Relaxed structures: Fm-3m LiH(100) on R3m MoS2(0001)

8 cells of LiH(100) on 7 of MoS2(0001), with [01-1] along [10-10]; the film is strained by −1.5% and −2.5% in the plane and +0.9% along its normal. The learned potential PET-MAD placed the film on the substrate, for up to three pairs of terminations. DFT then relaxed up to 6 Å on each side of the interface, with the rest of the substrate held and the rest of the film rigid, and the same atoms of each slab alone.

The interface (72 H, 72 Li, 28 Mo and 56 S atoms), relaxed in r2SCAN+rVV10:
228
Lattice="0 5.5037 0 -11.1214 -2.7519 0 0 0 53.76" pbc="T T F"
S -9.535 -1.825 6.684
S -7.946 0.927 6.684
S -4.768 0.926 6.684
S -1.591 0.926 6.684
S -6.357 3.678 6.684
S -3.18 3.678 6.684
S -0.002 3.678 6.684
Mo -9.535 0.008 8.238
Mo -6.358 0.008 8.238
Mo -3.18 0.008 8.238
Mo -0.003 0.009 8.238
Mo -7.946 2.76 8.238
Mo -4.769 2.76 8.238
Mo -1.591 2.76 8.238
S -9.535 -1.824 9.792
S -7.946 0.927 9.792
S -4.768 0.927 9.792
S -1.591 0.927 9.792
S -6.357 3.679 9.792
S -3.179 3.679 9.792
S -0.002 3.679 9.792
S -9.533 0 12.827
S -6.355 0 12.827
S -3.178 0 12.827
S 0 0 12.827
S -7.944 2.752 12.827
S -4.766 2.752 12.827
S -1.589 2.752 12.827
Mo -7.944 -0.917 14.381
Mo -4.766 -0.917 14.381
Mo -9.533 1.835 14.381
Mo -6.355 1.835 14.381
Mo -3.178 1.835 14.381
Mo 0 1.835 14.381
Mo -1.589 4.586 14.381
S -9.533 0 15.937
S -6.355 0 15.937
S -3.178 0 15.937
S 0 0 15.937
S -7.944 2.752 15.937
S -4.766 2.752 15.937
S -1.589 2.752 15.937
S -7.944 -0.917 19.03
S -4.766 -0.917 19.03
S -9.533 1.835 19.03
S -6.355 1.835 19.03
S -3.178 1.835 19.03
S 0 1.835 19.03
S -1.589 4.586 19.03
Mo -9.533 -1.835 20.584
Mo -7.944 0.917 20.584
Mo -4.766 0.917 20.584
Mo -1.589 0.917 20.584
Mo -6.355 3.669 20.584
Mo -3.178 3.669 20.584
Mo 0 3.669 20.584
S -7.944 -0.917 22.139
S -4.766 -0.917 22.139
S -9.533 1.835 22.139
S -6.355 1.835 22.139
S -3.178 1.835 22.139
S 0 1.835 22.139
S -1.589 4.586 22.139
S -9.53 -1.844 25.179
S -11.116 0.908 25.179
S -7.938 0.91 25.179
S -4.762 0.91 25.179
S -1.586 0.91 25.179
S -6.351 3.659 25.18
S -3.172 3.659 25.18
Mo -9.526 -0.009 26.731
Mo -6.35 -0.01 26.73
Mo -3.174 -0.01 26.73
Mo -11.119 2.743 26.731
Mo -7.941 2.743 26.734
Mo -4.762 2.743 26.735
Mo -1.582 2.743 26.734
S -9.537 -1.841 28.286
S -11.108 0.91 28.287
S -7.933 0.907 28.289
S -4.762 0.906 28.289
S -1.591 0.907 28.289
S -6.354 3.664 28.285
S -3.168 3.664 28.286
Li -10.329 -1.857 31.09
Li -7.553 -1.857 31.107
H -8.956 -0.482 31.09
H -6.176 -0.478 31.093
H -3.397 -0.478 31.093
Li -10.366 0.895 31.088
Li -7.578 0.895 31.083
Li -4.786 0.895 31.081
Li -1.994 0.895 31.083
H -8.955 2.266 31.085
H -6.175 2.264 31.09
H -3.398 2.264 31.09
H -0.618 2.267 31.084
Li -4.788 3.646 31.114
Li -2.022 3.647 31.105
H -0.617 5.022 31.087
H -10.345 -1.858 33.081
H -7.566 -1.858 33.083
Li -8.957 -0.48 33.073
Li -6.177 -0.478 33.075
Li -3.396 -0.478 33.075
H -10.349 0.894 33.081
H -7.568 0.894 33.083
H -4.786 0.894 33.084
H -2.005 0.894 33.083
Li -8.958 2.268 33.073
Li -6.177 2.266 33.075
Li -3.396 2.266 33.075
Li -0.615 2.268 33.072
H -4.787 3.646 33.084
H -2.007 3.646 33.082
Li -0.616 5.023 33.073
Li -10.347 -1.858 35.081
Li -7.567 -1.858 35.081
H -8.957 -0.482 35.087
H -6.177 -0.482 35.088
H -3.396 -0.482 35.088
Li -10.348 0.894 35.081
Li -7.568 0.894 35.082
Li -4.787 0.894 35.082
Li -2.005 0.894 35.081
H -8.957 2.27 35.087
H -6.177 2.27 35.088
H -3.396 2.27 35.088
H -0.616 2.27 35.087
Li -4.787 3.646 35.082
Li -2.006 3.646 35.081
H -0.616 5.022 35.087
H -10.347 -1.857 37.093
H -7.567 -1.857 37.093
Li -8.957 -0.481 37.093
Li -6.177 -0.482 37.093
Li -3.396 -0.481 37.093
H -10.347 0.894 37.093
H -7.567 0.894 37.093
H -4.787 0.894 37.093
H -2.006 0.894 37.093
Li -8.957 2.27 37.093
Li -6.177 2.27 37.093
Li -3.396 2.27 37.093
Li -0.616 2.27 37.093
H -4.787 3.646 37.093
H -2.006 3.646 37.093
Li -0.616 5.022 37.093
Li -10.347 -1.857 39.108
Li -7.567 -1.857 39.108
H -8.957 -0.481 39.108
H -6.177 -0.482 39.108
H -3.396 -0.481 39.108
Li -10.347 0.894 39.108
Li -7.567 0.894 39.108
Li -4.787 0.894 39.108
Li -2.006 0.894 39.108
H -8.957 2.27 39.108
H -6.177 2.27 39.108
H -3.396 2.27 39.108
H -0.616 2.27 39.108
Li -4.787 3.646 39.108
Li -2.006 3.646 39.108
H -0.616 5.022 39.108
H -10.347 -1.857 41.122
H -7.567 -1.857 41.122
Li -8.957 -0.481 41.122
Li -6.177 -0.482 41.122
Li -3.396 -0.481 41.122
H -10.347 0.894 41.122
H -7.567 0.894 41.122
H -4.787 0.894 41.122
H -2.006 0.894 41.122
Li -8.957 2.27 41.122
Li -6.177 2.27 41.122
Li -3.396 2.27 41.122
Li -0.616 2.27 41.122
H -4.787 3.646 41.122
H -2.006 3.646 41.122
Li -0.616 5.022 41.122
Li -10.347 -1.857 43.136
Li -7.567 -1.857 43.136
H -8.957 -0.481 43.136
H -6.177 -0.482 43.136
H -3.396 -0.481 43.136
Li -10.347 0.894 43.136
Li -7.567 0.894 43.136
Li -4.787 0.894 43.136
Li -2.006 0.894 43.136
H -8.957 2.27 43.136
H -6.177 2.27 43.136
H -3.396 2.27 43.136
H -0.616 2.27 43.136
Li -4.787 3.646 43.136
Li -2.006 3.646 43.136
H -0.616 5.022 43.136
H -10.346 -1.857 45.129
H -7.566 -1.857 45.129
Li -8.959 -0.481 45.13
Li -6.179 -0.481 45.13
Li -3.399 -0.481 45.13
H -10.346 0.895 45.129
H -7.566 0.895 45.129
H -4.785 0.895 45.129
H -2.005 0.895 45.129
Li -8.959 2.271 45.13
Li -6.179 2.271 45.13
Li -3.399 2.271 45.13
Li -0.618 2.271 45.13
H -4.785 3.647 45.129
H -2.005 3.647 45.129
Li -0.618 5.022 45.13
Li -10.348 -1.859 47.065
Li -7.568 -1.859 47.065
H -8.957 -0.481 47.126
H -6.176 -0.481 47.126
H -3.396 -0.481 47.126
Li -10.348 0.893 47.065
Li -7.568 0.893 47.065
Li -4.787 0.893 47.065
Li -2.007 0.893 47.065
H -8.957 2.271 47.126
H -6.176 2.271 47.126
H -3.396 2.271 47.126
H -0.616 2.271 47.126
Li -4.787 3.645 47.065
Li -2.007 3.645 47.065
H -0.616 5.023 47.126

The strained slab of Fm-3m LiH(100) alone (72 H and 72 Li atoms), relaxed in r2SCAN+rVV10:
144
Lattice="0 5.5037 0 -11.1214 -2.7519 0 0 0 30.24" pbc="T T F"
Li -10.347 -1.857 7.143
Li -7.567 -1.858 7.143
H -8.957 -0.482 7.096
H -6.177 -0.482 7.096
H -3.397 -0.482 7.096
Li -10.347 0.895 7.143
Li -7.567 0.893 7.143
Li -4.787 0.894 7.144
Li -2.005 0.894 7.143
H -8.957 2.27 7.097
H -6.177 2.27 7.096
H -3.397 2.27 7.097
H -0.616 2.27 7.096
Li -4.787 3.646 7.143
Li -2.006 3.646 7.143
H -0.616 5.022 7.097
H -10.347 -1.857 9.102
H -7.567 -1.858 9.102
Li -8.958 -0.482 9.097
Li -6.177 -0.482 9.097
Li -3.397 -0.482 9.096
H -10.347 0.895 9.102
H -7.566 0.894 9.102
H -4.786 0.894 9.102
H -2.006 0.894 9.102
Li -8.957 2.27 9.097
Li -6.177 2.27 9.097
Li -3.396 2.27 9.096
Li -0.616 2.271 9.098
H -4.786 3.646 9.102
H -2.006 3.646 9.102
Li -0.617 5.023 9.097
Li -10.347 -1.857 11.098
Li -7.566 -1.858 11.097
H -8.957 -0.481 11.099
H -6.176 -0.482 11.1
H -3.396 -0.481 11.1
Li -10.345 0.895 11.097
Li -7.566 0.894 11.098
Li -4.786 0.895 11.098
Li -2.006 0.895 11.098
H -8.956 2.27 11.099
H -6.176 2.27 11.1
H -3.396 2.271 11.1
H -0.615 2.271 11.099
Li -4.786 3.646 11.098
Li -2.005 3.647 11.098
H -0.615 5.022 11.099
H -10.346 -1.857 13.092
H -7.566 -1.857 13.092
Li -8.956 -0.481 13.092
Li -6.176 -0.481 13.092
Li -3.395 -0.481 13.092
H -10.346 0.895 13.092
H -7.566 0.894 13.092
H -4.785 0.894 13.092
H -2.005 0.894 13.092
Li -8.956 2.27 13.092
Li -6.176 2.27 13.092
Li -3.395 2.27 13.092
Li -0.615 2.27 13.092
H -4.785 3.646 13.092
H -2.005 3.646 13.092
Li -0.615 5.022 13.092
Li -10.346 -1.857 15.106
Li -7.566 -1.857 15.106
H -8.956 -0.481 15.106
H -6.176 -0.481 15.106
H -3.395 -0.481 15.106
Li -10.346 0.895 15.106
Li -7.566 0.894 15.106
Li -4.785 0.894 15.106
Li -2.005 0.894 15.106
H -8.956 2.27 15.106
H -6.176 2.27 15.106
H -3.395 2.27 15.106
H -0.615 2.27 15.106
Li -4.785 3.646 15.106
Li -2.005 3.646 15.106
H -0.615 5.022 15.106
H -10.346 -1.857 17.12
H -7.566 -1.857 17.12
Li -8.956 -0.481 17.12
Li -6.176 -0.481 17.12
Li -3.395 -0.481 17.12
H -10.346 0.895 17.12
H -7.566 0.894 17.12
H -4.785 0.894 17.12
H -2.005 0.894 17.12
Li -8.956 2.27 17.12
Li -6.176 2.27 17.12
Li -3.395 2.27 17.12
Li -0.615 2.27 17.12
H -4.785 3.646 17.12
H -2.005 3.646 17.12
Li -0.615 5.022 17.12
Li -10.346 -1.857 19.135
Li -7.566 -1.857 19.135
H -8.956 -0.481 19.135
H -6.176 -0.481 19.135
H -3.395 -0.481 19.135
Li -10.346 0.895 19.135
Li -7.566 0.894 19.135
Li -4.785 0.894 19.135
Li -2.005 0.894 19.135
H -8.956 2.27 19.135
H -6.176 2.27 19.135
H -3.395 2.27 19.135
H -0.615 2.27 19.135
Li -4.785 3.646 19.135
Li -2.005 3.646 19.135
H -0.615 5.022 19.135
H -10.345 -1.857 21.127
H -7.564 -1.857 21.127
Li -8.958 -0.481 21.129
Li -6.178 -0.481 21.129
Li -3.397 -0.481 21.129
H -10.345 0.895 21.127
H -7.564 0.895 21.127
H -4.784 0.895 21.127
H -2.004 0.895 21.127
Li -8.958 2.271 21.129
Li -6.178 2.271 21.129
Li -3.397 2.271 21.129
Li -0.617 2.271 21.129
H -4.784 3.647 21.127
H -2.004 3.647 21.127
Li -0.617 5.022 21.129
Li -10.347 -1.859 23.063
Li -7.566 -1.859 23.063
H -8.956 -0.481 23.124
H -6.175 -0.48 23.124
H -3.395 -0.481 23.124
Li -10.347 0.893 23.063
Li -7.566 0.893 23.063
Li -4.786 0.893 23.063
Li -2.006 0.893 23.063
H -8.956 2.271 23.124
H -6.175 2.271 23.124
H -3.395 2.271 23.124
H -0.615 2.271 23.124
Li -4.786 3.645 23.063
Li -2.006 3.645 23.063
H -0.615 5.023 23.124
